Relaxed structures: P63/mmc TaS2(0001) on Pnma GeSe(100)

7 cells of TaS2(0001) on 4 of GeSe(100), with [41-50] along [021]; the film is strained by +4.0% and −0.5% in the plane and −1.3% along its normal. The learned potential PET-MAD placed the film on the substrate, for up to three pairs of terminations. DFT then relaxed up to 6 Å on each side of the interface, with the rest of the substrate held and the rest of the film rigid, and the same atoms of each slab alone.

The interface (40 Ge, 28 S, 40 Se and 14 Ta atoms), relaxed in r2SCAN+rVV10:
122
Lattice="7.5709 4.5711 0 -7.5709 4.5711 0 0 0 50.4" pbc="T T F"
Ge -0.952 2.819 6.867
Ge 2.833 2.819 6.867
Ge -0.952 7.391 6.867
Ge 2.833 7.391 6.867
Se -6.628 4.536 7.079
Se -2.842 4.536 7.079
Se 0.943 4.536 7.079
Se 4.729 4.536 7.079
Se -0.948 2.262 9.34
Se 2.837 2.262 9.34
Se -0.948 6.833 9.34
Se 2.837 6.833 9.34
Ge -6.627 5.123 9.555
Ge -2.841 5.123 9.555
Ge 0.944 5.123 9.555
Ge 4.729 5.123 9.555
Ge -4.732 4.04 12.383
Ge -0.946 4.04 12.383
Ge 2.839 4.04 12.383
Ge 6.625 4.04 12.383
Se -2.839 2.337 12.651
Se 0.946 2.337 12.651
Se -2.839 6.908 12.651
Se 0.946 6.908 12.651
Se -4.732 4.623 14.879
Se -0.946 4.623 14.879
Se 2.839 4.623 14.879
Se 6.625 4.623 14.879
Ge -2.839 1.754 15.147
Ge 0.946 1.754 15.147
Ge -2.839 6.325 15.147
Ge 0.946 6.325 15.147
Ge -0.946 2.817 17.835
Ge 2.839 2.817 17.835
Ge -0.946 7.388 17.835
Ge 2.839 7.388 17.835
Se -6.625 4.519 18.103
Se -2.839 4.519 18.103
Se 0.946 4.519 18.103
Se 4.732 4.519 18.103
Se -0.946 2.234 20.331
Se 2.839 2.234 20.331
Se -0.946 6.805 20.331
Se 2.839 6.805 20.331
Ge -6.625 5.103 20.599
Ge -2.839 5.103 20.599
Ge 0.946 5.103 20.599
Ge 4.732 5.103 20.599
Ge -4.732 4.04 23.287
Ge -0.946 4.04 23.287
Ge 2.839 4.04 23.287
Ge 6.625 4.04 23.287
Se -2.839 2.337 23.555
Se 0.946 2.337 23.555
Se -2.839 6.908 23.555
Se 0.946 6.908 23.555
Se -4.732 4.623 25.783
Se -0.946 4.623 25.783
Se 2.839 4.623 25.783
Se 6.625 4.623 25.783
Ge -2.839 1.754 26.051
Ge 0.946 1.754 26.051
Ge -2.839 6.325 26.051
Ge 0.946 6.325 26.051
Ge -0.927 2.812 28.764
Ge 2.86 2.827 28.751
Ge -0.936 7.373 28.792
Ge 2.849 7.36 28.799
Se -6.614 4.491 29.035
Se -2.833 4.496 28.994
Se 0.963 4.518 28.989
Se 4.754 4.514 29.023
Se 2.858 2.248 31.229
Se -0.928 2.269 31.248
Se -0.935 6.785 31.266
Se 2.853 6.807 31.278
Ge -6.6 5.136 31.537
Ge -2.833 5.086 31.5
Ge 0.967 5.073 31.519
Ge 4.769 5.121 31.553
S -2.483 1.779 34.517
S 0.804 2.414 34.465
S 4.045 3.082 34.458
S -4.593 4.404 34.487
S -1.324 5.067 34.485
S 1.863 5.732 34.524
S -0.306 8.318 34.493
Ta -0.611 1.149 36.029
Ta 2.621 1.81 36.029
Ta -2.752 3.777 36.031
Ta 0.459 4.312 36.042
Ta 3.669 4.957 36.038
Ta -1.764 6.997 36.033
Ta 1.52 7.726 36.031
S -2.485 1.785 37.523
S 1.86 5.74 37.533
S 0.797 2.412 37.578
S 4.039 3.081 37.595
S -4.592 4.4 37.553
S -1.333 5.072 37.564
S -0.306 8.315 37.557
S -1.043 3.148 40.539
S 2.202 3.801 40.539
S 5.446 4.454 40.539
S -6.451 5.107 40.539
S -3.206 5.76 40.539
S 0.038 6.413 40.539
S 3.283 7.066 40.539
Ta -0.693 1.202 42.066
Ta 2.552 1.855 42.066
Ta -2.856 3.814 42.066
Ta 0.389 4.467 42.066
Ta 3.634 5.12 42.066
Ta -1.774 7.079 42.066
Ta 1.471 7.732 42.066
S -1.042 3.147 43.608
S 2.203 3.8 43.608
S 5.447 4.453 43.608
S -6.45 5.106 43.608
S -3.205 5.759 43.608
S 0.039 6.412 43.608
S 3.284 7.065 43.608

The strained slab of P63/mmc TaS2(0001) alone (28 S and 14 Ta atoms), relaxed in r2SCAN+rVV10:
42
Lattice="7.5709 4.5711 0 -7.5709 4.5711 0 0 0 22.4" pbc="T T F"
S -2.464 1.818 6.638
S 0.781 2.469 6.637
S 4.025 3.123 6.635
S -4.626 4.429 6.636
S -1.38 5.084 6.637
S 1.863 5.736 6.638
S -0.3 8.347 6.636
Ta -0.64 1.153 8.176
Ta 2.606 1.808 8.176
Ta -2.801 3.769 8.176
Ta 0.443 4.417 8.176
Ta 3.688 5.069 8.176
Ta -1.723 7.034 8.176
Ta 1.524 7.687 8.176
S -2.463 1.821 9.705
S 0.782 2.471 9.706
S 4.026 3.126 9.707
S -4.625 4.432 9.707
S -1.38 5.087 9.706
S 1.864 5.739 9.705
S -0.299 8.349 9.707
S -1.08 3.204 12.666
S 2.165 3.857 12.666
S 5.409 4.51 12.666
S -6.488 5.162 12.666
S -3.243 5.816 12.666
S 0.002 6.468 12.666
S 3.246 7.122 12.666
Ta -0.729 1.257 14.193
Ta 2.515 1.91 14.193
Ta -2.893 3.869 14.193
Ta 0.352 4.522 14.193
Ta 3.597 5.175 14.193
Ta -1.811 7.134 14.193
Ta 1.434 7.787 14.193
S -1.079 3.203 15.735
S 2.166 3.856 15.735
S 5.41 4.508 15.735
S -6.487 5.162 15.735
S -3.242 5.814 15.735
S 0.002 6.468 15.735
S 3.247 7.121 15.735
